Relaxed structures from a DFT study of Hf on Al's site in YAl3N4 (Cm)

They can include metastable forms and reference structures, such as a clean host or a free molecule. Learned potentials proposed many of the starting structures, and made any amorphous part.

A periodic cell (Al26HfN36Y9, net moment 1 μB), relaxed in HSE06:
72
Lattice="0 -9.8123 0 9.1326 0 5.0285 -8.6343 -4.9061 5.0669" pbc="T T T"
Y 0.011 -9.814 0.043
N 0.146 -8.162 1.334
N 0.166 -4.908 1.332
N 0.144 -1.654 1.334
Al 1.846 -8.166 2.082
Al 1.876 -4.906 2.073
Al 1.845 -1.647 2.082
Al -1.344 -8.184 2.436
Al -1.323 -4.91 2.437
Al -1.345 -1.635 2.437
Al 4.502 -9.817 2.499
N -1.22 -9.815 3.425
N -1.229 -6.563 3.39
N 4.726 -4.91 3.409
N -1.231 -3.257 3.393
N 4.673 -8.167 3.468
N 4.67 -1.653 3.469
N 1.276 -8.174 3.929
N 1.318 -4.904 3.939
N 1.274 -1.636 3.929
N -4.602 -9.812 3.982
N 7.169 -9.813 4.047
N -4.631 -6.526 3.977
N -4.631 -3.287 3.976
Al 0.397 -9.812 4.434
Al 0.379 -6.527 4.422
Al 0.378 -3.285 4.424
Al -5.49 -11.443 4.51
Al -5.49 -8.182 4.51
Al 6.289 -8.171 4.497
Al -5.529 -4.907 4.489
Al 6.325 -4.907 4.451
Al 6.288 -1.642 4.497
Y -2.681 -6.492 5.047
Y 3.243 -4.908 5.032
Y -2.682 -3.324 5.046
Y 3.168 -11.46 5.06
Y -2.682 -9.814 5.057
Y 3.171 -8.17 5.06
N -2.548 -11.482 6.378
N 3.359 -9.815 6.386
N -2.55 -8.147 6.378
N 3.395 -6.534 6.386
N 3.397 -3.283 6.386
N 0.231 -12.927 6.494
N -5.799 -11.452 6.525
N 0.114 -9.813 6.521
N -5.8 -8.174 6.525
N 6.018 -8.176 6.514
N 0.228 -6.698 6.492
N -5.861 -4.907 6.524
N -2.663 -4.909 6.503
N 6.042 -4.907 6.489
N 6.021 -1.638 6.514
Al -0.846 -11.405 7.135
Al 5.063 -9.813 7.132
Al -0.847 -8.22 7.135
Al 5.09 -6.539 7.132
Hf -0.701 -4.906 7.08
Al 5.091 -3.276 7.132
Al -4.03 -11.463 7.508
Al 1.902 -9.816 7.516
Al -4.031 -8.169 7.508
Al 1.959 -6.595 7.521
Al 1.961 -3.224 7.522
N 2.041 -11.433 8.517
N 2.039 -8.199 8.516
N 1.939 -4.91 8.451
N -1.426 -11.453 9.006
N -1.428 -8.171 9.006
Y 0.508 -11.446 10.085
Y 0.506 -8.182 10.085

A periodic cell (Al26HfN36Y9, charge +1), relaxed in DD-RSH-CAM:
72
Lattice="0 -9.8123 0 9.1326 0 5.0285 -8.6343 -4.9061 5.0669" pbc="T T T"
Y 0.053 -9.817 0.115
N 0.144 -4.909 1.34
N 0.149 -8.137 1.367
N 0.149 -1.681 1.368
Al 1.862 -8.156 2.086
Al 1.852 -4.907 2.079
Al 1.862 -1.657 2.086
Al -1.338 -8.17 2.461
Al -1.326 -4.909 2.458
Al -1.339 -1.648 2.461
N -1.207 -9.815 3.427
N 4.725 -8.188 3.431
N 4.72 -4.908 3.427
N 4.724 -1.627 3.431
N -1.229 -6.545 3.459
N -1.229 -3.274 3.46
N 1.309 -8.187 3.936
N 1.308 -1.624 3.936
N -4.616 -9.812 3.976
N -4.676 -6.529 3.955
N 1.276 -4.906 3.953
N -4.677 -3.283 3.954
N 7.215 -9.812 4.087
Al 0.409 -9.813 4.441
Al 0.411 -6.574 4.417
Al 0.411 -3.24 4.416
Al -5.523 -11.434 4.489
Al -5.523 -8.191 4.49
Al 6.307 -8.153 4.511
Al -5.561 -4.907 4.455
Al 6.321 -4.907 4.454
Al 6.309 -1.66 4.51
Y -2.689 -9.813 5.047
Y 3.218 -8.181 5.036
Y -2.751 -6.542 5.029
Y 3.211 -4.908 5.024
Y -2.752 -3.271 5.028
Y 3.217 -1.636 5.036
N -2.559 -11.462 6.377
N 3.358 -9.815 6.378
N -2.56 -8.164 6.377
N 3.375 -6.54 6.363
N -2.554 -4.906 6.402
N 3.376 -3.277 6.363
N 0.182 -12.963 6.463
N -5.804 -11.445 6.53
N 0.105 -9.812 6.508
N -5.804 -8.182 6.53
N 6.019 -8.165 6.521
N 0.181 -6.663 6.463
N -5.843 -4.907 6.499
N 6.036 -4.907 6.505
N 6.019 -1.649 6.521
Al -0.859 -11.401 7.124
Al 5.055 -9.813 7.134
Al -0.859 -8.223 7.124
Al 5.062 -6.532 7.118
Al 5.063 -3.282 7.118
Hf -0.709 -4.906 7.2
Al -4.026 -11.449 7.51
Al 1.889 -9.815 7.493
Al -4.026 -8.18 7.51
Al 1.944 -6.598 7.499
Al -4.066 -4.908 7.517
Al 1.945 -3.219 7.498
N 1.886 -4.908 8.431
N 2.011 -11.432 8.496
N 2.011 -8.197 8.496
N -1.424 -11.451 9.002
N -1.424 -8.174 9.001
Y 0.502 -11.444 10.088
Y 0.502 -8.184 10.088

A periodic cell (Al26HfN36Y9, charge -1), relaxed in DD-RSH-CAM:
72
Lattice="0 -9.8123 0 9.1326 0 5.0285 -8.6343 -4.9061 5.0669" pbc="T T T"
N 0.132 -8.189 1.294
N 0.167 -4.907 1.308
N 0.127 -1.626 1.294
Al 1.88 -4.905 2.049
Al 1.814 -8.177 2.073
Al 1.811 -1.635 2.072
Al -1.357 -8.195 2.404
Al -1.345 -4.911 2.395
Al -1.358 -1.623 2.404
Al 4.473 -9.817 2.522
N -1.253 -6.573 3.31
N -1.258 -3.247 3.314
N -1.241 -9.814 3.413
N 4.724 -4.91 3.389
N 4.626 -8.149 3.49
N 4.622 -1.671 3.491
N 1.227 -8.159 3.917
N 1.354 -4.902 3.897
N 1.224 -1.649 3.915
N -4.596 -9.812 3.981
N 7.091 -9.813 4.047
N -4.611 -6.526 3.981
N -4.615 -3.287 3.98
Al 0.371 -9.811 4.411
Al 0.321 -6.456 4.398
Al 6.314 -4.906 4.439
Al 0.318 -3.357 4.402
Al -5.477 -11.448 4.515
Al -5.477 -8.176 4.514
Al 6.252 -8.181 4.494
Al -5.507 -4.907 4.512
Al 6.249 -1.632 4.494
Y -2.644 -6.462 5.042
Y 3.257 -4.908 5.03
Y -2.647 -3.352 5.041
Y 3.107 -11.471 5.064
Y -2.683 -9.814 5.064
Y 3.112 -8.16 5.063
N -2.544 -11.494 6.375
N 3.341 -9.816 6.376
N -2.548 -8.135 6.375
N 3.391 -6.533 6.389
N 3.395 -3.285 6.389
N -5.805 -11.459 6.515
N 0.103 -9.812 6.54
N -5.806 -8.167 6.513
N 5.994 -8.182 6.513
N -2.734 -4.908 6.522
N 6.017 -4.908 6.465
N 5.998 -1.631 6.511
N 0.267 -12.91 6.563
N 0.26 -6.713 6.558
N -5.876 -4.907 6.552
Hf -0.69 -4.902 6.99
Al -0.848 -11.412 7.148
Al 5.047 -9.813 7.121
Al -0.85 -8.211 7.147
Al 5.085 -6.545 7.132
Al 5.088 -3.269 7.132
Al -4.034 -11.472 7.502
Al 1.91 -9.816 7.531
Al -4.037 -8.16 7.502
Al 1.976 -6.589 7.549
Al 1.981 -3.231 7.552
N 2.062 -11.427 8.531
N 2.06 -8.204 8.529
N 2.004 -4.911 8.482
N -1.444 -11.453 9.012
N -1.445 -8.17 9.011
Y 0.502 -11.452 10.072
Y 0.5 -8.174 10.072
Y 0.457 -4.906 10.056

A periodic cell (Al26HfN36Y9, net moment 1 μB), relaxed in DD-RSH-CAM:
72
Lattice="0 -9.8123 0 9.1326 0 5.0285 -8.6343 -4.9061 5.0669" pbc="T T T"
Y 0.013 -9.814 0.043
N 0.145 -8.162 1.333
N 0.165 -4.908 1.33
N 0.143 -1.654 1.333
Al 1.842 -8.166 2.082
Al 1.872 -4.906 2.072
Al 1.841 -1.647 2.082
Al -1.341 -8.183 2.437
Al -1.32 -4.91 2.438
Al -1.341 -1.635 2.437
Al 4.508 -9.817 2.496
N -1.217 -9.815 3.425
N -1.225 -6.564 3.391
N 4.729 -4.91 3.411
N -1.228 -3.256 3.393
N 4.677 -8.168 3.469
N 4.674 -1.652 3.47
N 1.277 -8.174 3.929
N 1.318 -4.904 3.937
N 1.275 -1.635 3.928
N -4.602 -9.812 3.983
N -4.632 -6.526 3.975
N -4.634 -3.286 3.974
N 7.169 -9.813 4.052
Al 0.397 -9.811 4.43
Al 0.379 -6.528 4.418
Al 6.325 -4.906 4.45
Al 0.378 -3.284 4.42
Al -5.491 -11.442 4.508
Al -5.492 -8.182 4.508
Al 6.289 -8.171 4.497
Al -5.528 -4.907 4.487
Al 6.288 -1.642 4.497
Y -2.684 -6.496 5.043
Y 3.242 -4.908 5.032
Y -2.685 -3.32 5.042
Y 3.17 -11.459 5.058
Y -2.681 -9.814 5.057
Y 3.173 -8.17 5.058
N -2.548 -11.481 6.377
N 3.358 -9.815 6.385
N -2.55 -8.148 6.378
N 3.392 -6.535 6.383
N 3.394 -3.282 6.383
N 0.23 -12.928 6.499
N -5.8 -11.452 6.528
N 0.112 -9.813 6.526
N -5.8 -8.174 6.528
N 6.017 -8.175 6.519
N 0.226 -6.698 6.497
N -5.863 -4.907 6.528
N -2.669 -4.909 6.491
N 6.04 -4.907 6.493
N 6.019 -1.638 6.518
Al -0.849 -11.404 7.136
Al 5.059 -9.813 7.132
Al -0.85 -8.221 7.135
Al 5.084 -6.539 7.13
Hf -0.705 -4.906 7.08
Al 5.085 -3.275 7.13
Al -4.025 -11.462 7.51
Al 1.907 -9.816 7.518
Al -4.027 -8.17 7.51
Al 1.963 -6.596 7.523
Al 1.965 -3.223 7.523
N 2.043 -11.433 8.518
N 2.042 -8.199 8.517
N 1.943 -4.91 8.453
N -1.426 -11.453 9.007
N -1.427 -8.171 9.006
Y 0.508 -11.446 10.085
Y 0.507 -8.181 10.084
